Relaxed structures from a DFT study of the aqueous cleavage of the Ta-O bond of TaO(OH)2-OTaO(OH)2 (a cluster model of Ta2O5) by H2O2 (keeping its O-O bond); 3 further explicit waters

They can include metastable forms and fragments. Learned potentials proposed many of the starting structures.

The reactants' complex (12 H, 12 O and 2 Ta atoms, singlet), relaxed in B3LYP-D4 in a continuum of water:
26
pbc="F F F"
O -1.19 0.969 2.766
Ta -1.106 1.01 0.842
O -2.389 -0.501 0.475
O -1.009 1.095 -1.451
O 0.291 -0.283 0.57
Ta 0.872 -2.103 0.15
O 1.994 -1.23 -1.236
O -0.939 -2.576 -0.233
O 1.47 -2.344 1.983
O 1.603 1.235 -2.051
O 2.245 2.046 -1.046
O -2.569 2.26 0.59
O 1.559 -3.809 -0.355
O 0.259 2.477 0.686
H -3.289 -0.34 0.16
H -1.507 1.829 -1.845
H 2.552 -1.801 -1.786
H 1.511 2.209 -0.383
H -0.513 0.562 3.329
H -1.616 -1.863 -0.016
H -3.204 2.494 -0.099
H -0.068 1.196 -1.767
H 2.022 -4.564 -0.733
H -0.043 3.391 0.577
H 1.814 0.296 -1.758
H 1.248 -1.655 2.63

The products' complex (12 H, 12 O and 2 Ta atoms, singlet), relaxed in B3LYP-D4 in a continuum of water:
26
pbc="F F F"
O 0.403 -0.351 -3.149
Ta 0.063 1.19 -2.014
O 1.339 2.381 -2.839
O 1.791 0.408 -0.85
O -1.037 -0.345 -0.906
Ta 0.03 -0.189 2.631
O 0.473 0.18 4.478
O 1.528 -0.036 1.669
O -0.303 -2.128 2.507
O -1.7 0.135 1.634
O -1.053 1.407 2.072
O -0.265 2.193 -0.422
O 0.069 -2.667 -0.263
O -1.465 1.78 -3.026
H 2.224 2.579 -2.497
H 2.253 -0.354 -1.232
H -0.204 0.262 5.168
H -1.369 -0.105 0.004
H 0.367 -1.297 -2.95
H -2.038 2.509 -2.743
H -0.515 1.99 0.512
H 1.693 0.232 0.148
H -0.628 -1.253 -0.791
H -0.029 -2.591 0.714
H -0.424 -3.466 -0.507
H -1.202 -2.465 2.652

An intermediate (12 H, 12 O and 2 Ta atoms, singlet), relaxed in B3LYP-D4 in a continuum of water:
26
pbc="F F F"
O -1.826 2.578 1.565
Ta -1.31 0.779 1.047
O -0.504 0.231 2.684
O -1.712 1.585 -0.982
O -0.591 -0.603 -0.056
Ta 0.701 -1.237 -1.407
O -0.357 0.077 -2.546
O 1.442 -1.889 -3.077
O 0.183 -3.078 -0.941
O 2.321 -1.218 -0.248
O 2.104 0.113 -0.887
O -3.075 0.043 1.286
O 1.902 -0.92 2.489
O 0.681 1.778 0.608
H 0.386 -0.225 2.686
H -1.653 2.539 -1.144
H -0.031 0.311 -3.427
H -1.193 1.095 -1.711
H -1.797 3.426 1.101
H 1.339 1.195 0.133
H -3.285 -0.888 1.111
H 1.22 -1.728 -4.004
H 1.975 -1.805 2.877
H 1.137 2.181 1.363
H 2.051 -1.05 1.522
H -0.109 -3.288 -0.041

An intermediate (12 H, 12 O and 2 Ta atoms, singlet), relaxed in B3LYP-D4 in a continuum of water:
26
pbc="F F F"
O 0.248 1.004 2.124
Ta -0.256 1.874 0.648
O -0.16 3.751 1.185
O -2.26 1.878 0.605
O -0.456 0.361 -0.637
Ta 0.086 -1.409 -1.019
O -0.221 -1.3 -2.918
O 1.299 -2.922 -1.081
O -1.474 -2.288 -0.396
O 3.199 -0.616 -0.407
O 2.093 -0.214 -1.227
O 0.954 -1.317 1.076
O -3.353 -0.651 0.563
O 1.43 2.123 -0.486
H -0.262 4.509 0.59
H -2.732 2.543 1.128
H 2.217 -3.019 -0.791
H -2.215 -1.725 -0.017
H 2.741 -0.911 0.412
H 0.077 -1.987 -3.534
H 0.943 -2.118 1.624
H 0.691 -0.527 1.64
H -3.613 -0.861 1.473
H -2.98 0.267 0.605
H 2.08 2.783 -0.201
H 1.925 0.775 -0.958

An intermediate (12 H, 12 O and 2 Ta atoms, singlet), relaxed in B3LYP-D4 in a continuum of water:
26
pbc="F F F"
O -2.442 2.178 1.815
Ta -1.406 0.629 1.197
O -1.592 -0.396 2.824
O -1.219 1.656 -0.818
O -0.128 -0.627 0.392
Ta 0.678 -1.647 -1.021
O -0.183 -0.265 -2.199
O 1.268 -2.48 -2.686
O -0.375 -3.195 -0.516
O 2.452 -1.88 -0.136
O 2.603 -0.605 -0.861
O -2.973 -0.105 0.299
O 2.697 1.18 0.899
O 0.231 1.728 1.625
H -1.156 -1.251 2.958
H -0.62 2.419 -0.8
H 0.071 -0.218 -3.132
H -0.815 0.996 -1.472
H -2.12 3.025 2.152
H 2.64 0.129 -0.104
H -3.386 0.213 -0.516
H 1.021 -2.401 -3.616
H 3.172 0.876 1.688
H 0.156 2.659 1.877
H 1.76 1.385 1.203
H -0.335 -4.003 -1.051

An intermediate (12 H, 12 O and 2 Ta atoms, singlet), relaxed in B3LYP-D4 in a continuum of water:
26
pbc="F F F"
O 2.496 1.665 -1.912
Ta 1.556 1.573 -0.233
O 0.47 1.395 1.72
O 2.822 0.314 0.559
O 0.48 -0.246 -0.651
Ta -1.495 -1.057 -0.483
O -3.148 -1.983 -0.05
O -0.924 -2.54 -1.681
O -1.525 -0.169 1.381
O -2.243 0.721 -0.989
O -2.043 -0.158 -2.16
O 2.323 3.17 0.538
O -0.385 -2.552 0.835
O -0.108 2.346 -0.797
H 1.007 1.045 2.449
H 2.672 -0.574 0.912
H -3.691 -1.712 0.706
H -0.353 0.785 1.644
H 2.14 2.108 -2.698
H 0.063 -3.245 0.319
H 2.075 3.599 1.37
H -1.065 -2.424 -2.631
H 0.278 -2.192 1.448
H 1.115 -0.962 -0.811
H -0.963 1.866 -0.923
H -1.552 -0.774 2.137

An intermediate (12 H, 12 O and 2 Ta atoms, singlet), relaxed in B3LYP-D4 in a continuum of water:
26
pbc="F F F"
O 0.734 -1.096 -2.622
Ta 0.622 0.733 -1.859
O 1.452 1.842 -3.201
O 2.386 0.294 -0.987
O -0.357 -0.566 -0.09
Ta 0.309 -0.588 2.331
O 0.945 -0.724 4.119
O 1.979 -0.652 1.434
O -0.656 -2.25 2.174
O -1.303 0.586 2.448
O -0.066 1.355 2.119
O 0.283 2.042 -0.493
O -2.82 0.202 0.215
O -1.167 0.792 -2.633
H 0.967 2.121 -3.994
H 2.976 -0.351 -1.405
H 0.395 -0.978 4.878
H -1.345 -0.326 -0.084
H 1.316 -1.771 -2.245
H -1.596 0.111 -3.17
H 0.078 1.873 0.457
H 2.199 -0.278 0.529
H -0.32 -1.493 -0.384
H -3.014 0.984 -0.327
H -2.504 0.55 1.08
H -1.491 -2.412 1.71
